Relaxed structures: P3121 GeO2(10-10) on P63/mmc K3P(0001)

2 cells of GeO2(10-10) on 2 of K3P(0001), with [0001] along [11-20]; the film is strained by −0.2% and −0.8% in the plane and +0.6% along its normal. The learned potential PET-MAD placed the film on the substrate, for up to three pairs of terminations. DFT then relaxed up to 6 Å on each side of the interface, with the rest of the substrate held and the rest of the film rigid, and the same atoms of each slab alone.

The interface (30 Ge, 30 K, 60 O and 10 P atoms), relaxed in r2SCAN+rVV10:
130
Lattice="5.6418 0 0 0 9.7718 0 0 0 60.48" pbc="T T F"
K 0.009 3.259 7.77
K 2.83 8.145 7.77
P 2.817 1.619 9.529
K 2.83 4.884 9.513
P 5.638 6.505 9.529
K 0.009 9.77 9.513
K 5.641 3.256 11.222
K 2.82 8.141 11.222
K 2.821 1.629 12.851
K 0 6.515 12.851
K 0 0 14.535
P 0 3.257 14.535
K 2.821 4.886 14.535
P 2.821 8.143 14.535
K 2.821 1.629 16.218
K 0 6.515 16.218
K 0 3.257 17.835
K 2.821 8.143 17.835
K 0 0 19.518
P 2.821 1.629 19.518
K 2.821 4.886 19.518
P 0 6.515 19.518
K 0 3.257 21.202
K 2.821 8.143 21.202
K 2.821 1.629 22.818
K 0 6.515 22.818
K 0 0 24.502
P 0 3.257 24.502
K 2.821 4.886 24.502
P 2.821 8.143 24.502
K 2.821 1.629 26.185
K 0 6.515 26.185
K 2.811 8.289 28.012
K 0.009 3.007 28.089
P 2.845 1.477 29.154
P 5.572 6.725 29.91
K 2.815 4.782 29.967
K 5.626 0.215 30.363
K 2.862 7.736 31.59
K 2.545 2.472 31.982
Ge 0.202 5.861 31.985
O 1.443 4.721 32.203
O 4.2 5.285 32.674
O 4.272 0.46 32.993
O 1.562 0.041 33.078
O 0.507 7.117 33.393
Ge 0.142 0.684 33.902
O 0.586 2.365 34.131
Ge 3.049 9.623 34.179
Ge 3.788 4.838 34.292
O 3.08 7.897 34.297
O 3.37 3.107 34.372
Ge 1.586 6.979 34.743
O 2.357 5.457 35.113
Ge 1.992 2.488 35.236
O 5.16 5.042 35.398
O 5.031 9.76 35.353
O 2.396 0.783 35.523
O 1.117 7.724 36.279
O 1.312 3.074 36.699
Ge 5.491 4.052 36.795
Ge 5.523 8.846 36.797
O 4.096 3.043 37.133
O 4.055 7.987 37.161
O 0.314 0.18 38.111
O 0.314 5.066 38.111
O 3.085 0.797 38.46
O 3.085 5.683 38.46
Ge 3.591 2.444 38.703
Ge 3.591 7.33 38.703
Ge 1.697 4.883 39.165
Ge 1.697 9.768 39.165
O 2.191 3.23 39.402
O 2.191 8.116 39.402
O 4.988 2.635 39.745
O 4.988 7.521 39.745
O 1.209 0.617 40.717
O 1.209 5.503 40.717
Ge 5.462 1.614 41.077
Ge 5.462 6.5 41.077
O 4.07 0.614 41.436
O 4.07 5.5 41.436
O 0.314 2.623 42.406
O 0.314 7.509 42.406
O 3.085 3.24 42.755
O 3.085 8.126 42.755
Ge 3.591 0.001 42.997
Ge 3.591 4.887 42.997
Ge 1.697 2.44 43.459
Ge 1.697 7.326 43.459
O 2.191 0.787 43.697
O 2.191 5.673 43.697
O 4.988 0.192 44.04
O 4.988 5.078 44.04
O 1.209 3.06 45.012
O 1.209 7.946 45.012
Ge 5.462 4.057 45.371
Ge 5.462 8.943 45.371
O 4.07 3.057 45.73
O 4.07 7.943 45.73
O 0.314 0.18 46.701
O 0.314 5.066 46.701
O 3.085 0.797 47.049
O 3.085 5.683 47.049
Ge 3.591 2.444 47.292
Ge 3.591 7.33 47.292
Ge 1.696 4.882 47.749
Ge 1.696 9.768 47.749
O 2.202 3.235 48.003
O 2.202 8.121 48.003
O 4.976 2.645 48.342
O 4.976 7.531 48.342
O 1.196 0.616 49.3
O 1.196 5.501 49.3
Ge 5.444 1.613 49.665
Ge 5.444 6.499 49.665
O 4.033 0.741 50.163
O 4.033 5.626 50.163
O 0.526 2.707 50.872
O 0.526 7.593 50.872
O 3.355 3.286 51.51
O 3.355 8.172 51.51
Ge 2.003 2.273 51.6
Ge 2.003 7.159 51.6
Ge 3.962 0.057 51.849
Ge 3.962 4.943 51.849
O 2.367 0.79 52.328
O 2.367 5.676 52.328
O 5.351 0.238 52.712
O 5.351 5.124 52.712

The strained slab of P3121 GeO2(10-10) alone (30 Ge and 60 O atoms), relaxed in r2SCAN+rVV10:
90
Lattice="5.6418 0 0 0 9.7718 0 0 0 33.6" pbc="T T F"
O 4.089 0.422 6.875
O 1.257 4.786 6.893
O 4.09 5.309 6.876
O 1.257 9.67 6.893
Ge 5.559 0.585 7.79
Ge 2.757 4.686 7.802
Ge 5.56 5.472 7.791
Ge 2.756 9.571 7.801
O 0.358 2.237 8.153
O 0.358 7.123 8.156
O 3.054 3.042 8.264
O 3.055 7.928 8.265
Ge 1.801 2.257 9.184
Ge 1.802 7.143 9.186
O 2.393 0.624 9.333
O 2.393 5.509 9.334
O 5.155 4.795 9.358
O 5.155 9.681 9.358
O 1.304 2.93 10.698
O 1.305 7.816 10.7
Ge 5.531 3.975 10.831
Ge 5.531 8.861 10.831
O 4.099 3.04 11.168
O 4.099 7.925 11.168
O 0.308 0.18 12.133
O 0.308 5.066 12.133
O 3.079 0.796 12.482
O 3.079 5.682 12.482
Ge 3.585 2.444 12.725
Ge 3.585 7.33 12.725
Ge 1.691 4.882 13.187
Ge 1.691 9.768 13.187
O 2.185 3.229 13.424
O 2.185 8.115 13.424
O 4.982 2.635 13.767
O 4.982 7.521 13.767
O 1.203 0.617 14.739
O 1.203 5.503 14.739
Ge 5.455 1.613 15.099
Ge 5.455 6.499 15.099
O 4.064 0.613 15.458
O 4.064 5.499 15.458
O 0.308 2.623 16.428
O 0.308 7.509 16.428
O 3.079 3.239 16.777
O 3.079 8.125 16.777
Ge 3.585 0.001 17.019
Ge 3.585 4.887 17.019
Ge 1.691 2.439 17.481
Ge 1.691 7.325 17.481
O 2.185 0.786 17.719
O 2.185 5.672 17.719
O 4.982 0.192 18.062
O 4.982 5.078 18.062
O 1.203 3.06 19.034
O 1.203 7.946 19.034
Ge 5.455 4.056 19.393
Ge 5.455 8.942 19.393
O 4.064 3.056 19.753
O 4.064 7.942 19.753
O 0.308 0.18 20.723
O 0.308 5.066 20.723
O 3.079 0.796 21.071
O 3.079 5.682 21.071
Ge 3.585 2.444 21.314
Ge 3.585 7.33 21.314
Ge 1.69 4.881 21.771
Ge 1.69 9.767 21.771
O 2.196 3.235 22.025
O 2.196 8.121 22.025
O 4.969 2.645 22.364
O 4.969 7.531 22.364
O 1.19 0.615 23.322
O 1.19 5.501 23.322
Ge 5.437 1.613 23.687
Ge 5.437 6.499 23.687
O 4.027 0.74 24.185
O 4.027 5.626 24.185
O 0.52 2.706 24.894
O 0.52 7.592 24.894
O 3.349 3.285 25.532
O 3.349 8.171 25.532
Ge 1.997 2.273 25.622
Ge 1.997 7.159 25.622
Ge 3.956 0.057 25.871
Ge 3.956 4.943 25.871
O 2.36 0.789 26.35
O 2.36 5.675 26.35
O 5.345 0.237 26.734
O 5.345 5.123 26.734

The interface (30 Ge, 30 K, 60 O and 10 P atoms), relaxed in r2SCAN+rVV10:
130
Lattice="5.6418 0 0 0 9.7718 0 0 0 60.48" pbc="T T F"
K 0.009 3.259 7.82
K 2.83 8.145 7.82
P 2.817 1.619 9.578
K 2.83 4.884 9.562
P 5.638 6.505 9.578
K 0.009 9.77 9.562
K 5.641 3.256 11.271
K 2.82 8.141 11.271
K 2.821 1.629 12.901
K 0 6.515 12.901
K 0 0 14.584
P 0 3.257 14.584
K 2.821 4.886 14.584
P 2.821 8.143 14.584
K 2.821 1.629 16.268
K 0 6.515 16.268
K 0 3.257 17.885
K 2.821 8.143 17.885
K 0 0 19.568
P 2.821 1.629 19.568
K 2.821 4.886 19.568
P 0 6.515 19.568
K 0 3.257 21.251
K 2.821 8.143 21.251
K 2.821 1.629 22.868
K 0 6.515 22.868
K 0 0 24.551
P 0 3.257 24.551
K 2.821 4.886 24.551
P 2.821 8.143 24.551
K 2.821 1.629 26.235
K 0 6.515 26.235
K 0.159 2.972 27.805
K 2.79 8.307 27.789
P 2.978 3.99 28.739
P 3.129 1.877 29.327
K 3.781 9.071 31.147
K 0.736 6.096 31.17
K 0.824 1.501 31.519
K 3.94 3.557 31.757
O 0.388 8.697 32.216
O 0.683 3.921 32.608
Ge 3.403 6.466 33.259
O 2.65 9.72 33.381
Ge 1.191 8.599 33.712
O 3.088 4.704 33.796
Ge 1.483 4.11 34.092
O 1.911 7.086 34.177
O 4.536 1.837 34.298
O 4.763 6.857 34.429
Ge 3.045 0.971 34.738
O 1.685 2.236 34.73
O 0.747 9.503 35.223
Ge 0.164 1.378 35.437
O 0.68 4.619 35.553
Ge 5.126 5.891 35.825
O 3.658 0.189 36.195
O 3.667 5.051 36.291
O 0.022 1.984 37.059
O 0.013 6.958 37.108
O 2.744 2.705 37.559
O 2.754 7.6 37.574
Ge 3.22 4.37 37.801
Ge 3.227 9.258 37.773
Ge 1.331 1.919 38.237
Ge 1.331 6.805 38.237
O 1.825 0.266 38.474
O 1.825 5.152 38.474
O 4.622 4.558 38.817
O 4.622 9.443 38.817
O 0.843 2.54 39.789
O 0.843 7.426 39.789
Ge 5.096 3.536 40.149
Ge 5.096 8.422 40.149
O 3.704 2.536 40.508
O 3.704 7.422 40.508
O 5.59 4.546 41.478
O 5.59 9.431 41.478
O 2.719 0.276 41.827
O 2.719 5.162 41.827
Ge 3.225 1.923 42.069
Ge 3.225 6.809 42.069
Ge 1.331 4.362 42.531
Ge 1.331 9.248 42.531
O 1.825 2.709 42.769
O 1.825 7.595 42.769
O 4.622 2.115 43.112
O 4.622 7 43.112
O 0.843 0.097 44.084
O 0.843 4.982 44.084
Ge 5.096 1.093 44.443
Ge 5.096 5.979 44.443
O 3.704 0.093 44.802
O 3.704 4.979 44.802
O 5.59 2.103 45.773
O 5.59 6.989 45.773
O 2.719 2.719 46.121
O 2.719 7.605 46.121
Ge 3.225 4.367 46.364
Ge 3.225 9.252 46.364
Ge 1.331 1.919 46.826
Ge 1.331 6.805 46.826
O 1.825 0.266 47.063
O 1.825 5.152 47.063
O 4.622 4.558 47.406
O 4.622 9.443 47.406
O 0.808 2.541 48.367
O 0.808 7.426 48.367
Ge 5.024 3.477 48.741
Ge 5.024 8.363 48.741
O 3.589 2.458 48.853
O 3.589 7.344 48.853
O 2.516 0.134 50.26
O 5.419 4.236 50.276
O 2.516 5.02 50.26
O 5.419 9.122 50.276
Ge 3.052 1.789 50.377
Ge 3.052 6.675 50.377
O 1.747 2.542 51.281
O 1.747 7.428 51.281
O 4.452 1.785 51.458
O 4.452 6.671 51.458
Ge 1.996 4.208 51.736
Ge 1.996 9.094 51.736
Ge 4.859 0.115 51.808
Ge 4.859 5.001 51.808
O 3.511 4.28 52.666
O 3.511 9.166 52.666
O 0.717 4.863 52.75
O 0.717 9.749 52.75

The strained slab of P3121 GeO2(10-10) alone (30 Ge and 60 O atoms), relaxed in r2SCAN+rVV10:
90
Lattice="5.6418 0 0 0 9.7718 0 0 0 33.6" pbc="T T F"
O 0.274 5.724 6.689
O 3.091 5.837 6.818
O 5.204 8.388 6.867
Ge 4.569 6.734 7.224
O 2.229 0.106 7.538
Ge 1.623 5.874 7.822
Ge 0.859 8.845 8.01
O 4.341 1.939 8.601
O 1.707 7.441 8.572
Ge 2.861 1.043 8.913
O 4.484 6.88 8.954
O 1.583 2.221 9.138
O 1.008 4.962 9.243
O 0.306 9.571 9.499
Ge 0.047 1.532 9.645
Ge 5.234 5.732 10.018
O 3.377 0.077 10.301
O 3.924 4.633 10.375
O 5.579 1.975 11.333
O 5.601 6.768 11.358
O 2.754 7.48 11.74
O 2.757 2.584 11.77
Ge 3.244 4.24 11.941
Ge 3.218 9.161 11.902
Ge 1.334 1.805 12.397
Ge 1.334 6.691 12.397
O 1.828 0.152 12.634
O 1.828 5.038 12.634
O 4.625 4.444 12.977
O 4.625 9.33 12.977
O 0.846 2.426 13.949
O 0.846 7.312 13.949
Ge 5.098 3.423 14.309
Ge 5.098 8.309 14.309
O 3.707 2.423 14.668
O 3.707 7.309 14.668
O 5.592 4.432 15.638
O 5.592 9.318 15.638
O 2.722 0.162 15.987
O 2.722 5.048 15.987
Ge 3.228 1.81 16.23
Ge 3.228 6.696 16.23
Ge 1.334 4.248 16.692
Ge 1.334 9.134 16.692
O 1.828 2.595 16.929
O 1.828 7.481 16.929
O 4.625 2.001 17.272
O 4.625 6.887 17.272
O 0.846 4.869 18.244
O 0.846 9.755 18.244
Ge 5.098 0.98 18.604
Ge 5.098 5.866 18.604
O 3.707 4.866 18.963
O 3.707 9.752 18.963
O 5.592 1.989 19.933
O 5.592 6.875 19.933
O 2.722 2.606 20.282
O 2.722 7.491 20.282
Ge 3.228 4.253 20.524
Ge 3.228 9.139 20.524
Ge 1.334 1.805 20.986
Ge 1.334 6.691 20.986
O 1.828 0.152 21.224
O 1.828 5.038 21.224
O 4.625 4.444 21.567
O 4.625 9.33 21.567
O 0.811 2.427 22.527
O 0.811 7.313 22.527
Ge 5.026 3.364 22.902
Ge 5.026 8.25 22.902
O 3.592 2.345 23.014
O 3.592 7.23 23.014
O 2.519 0.02 24.42
O 5.421 4.122 24.436
O 2.519 4.906 24.42
O 5.421 9.008 24.436
Ge 3.055 1.676 24.537
Ge 3.055 6.562 24.537
O 1.749 2.429 25.442
O 1.749 7.314 25.442
O 4.455 1.672 25.619
O 4.455 6.558 25.619
Ge 1.999 4.095 25.896
Ge 1.999 8.981 25.896
Ge 4.861 0.002 25.969
Ge 4.861 4.888 25.969
O 3.514 4.167 26.826
O 3.514 9.053 26.826
O 0.72 4.75 26.911
O 0.72 9.636 26.911
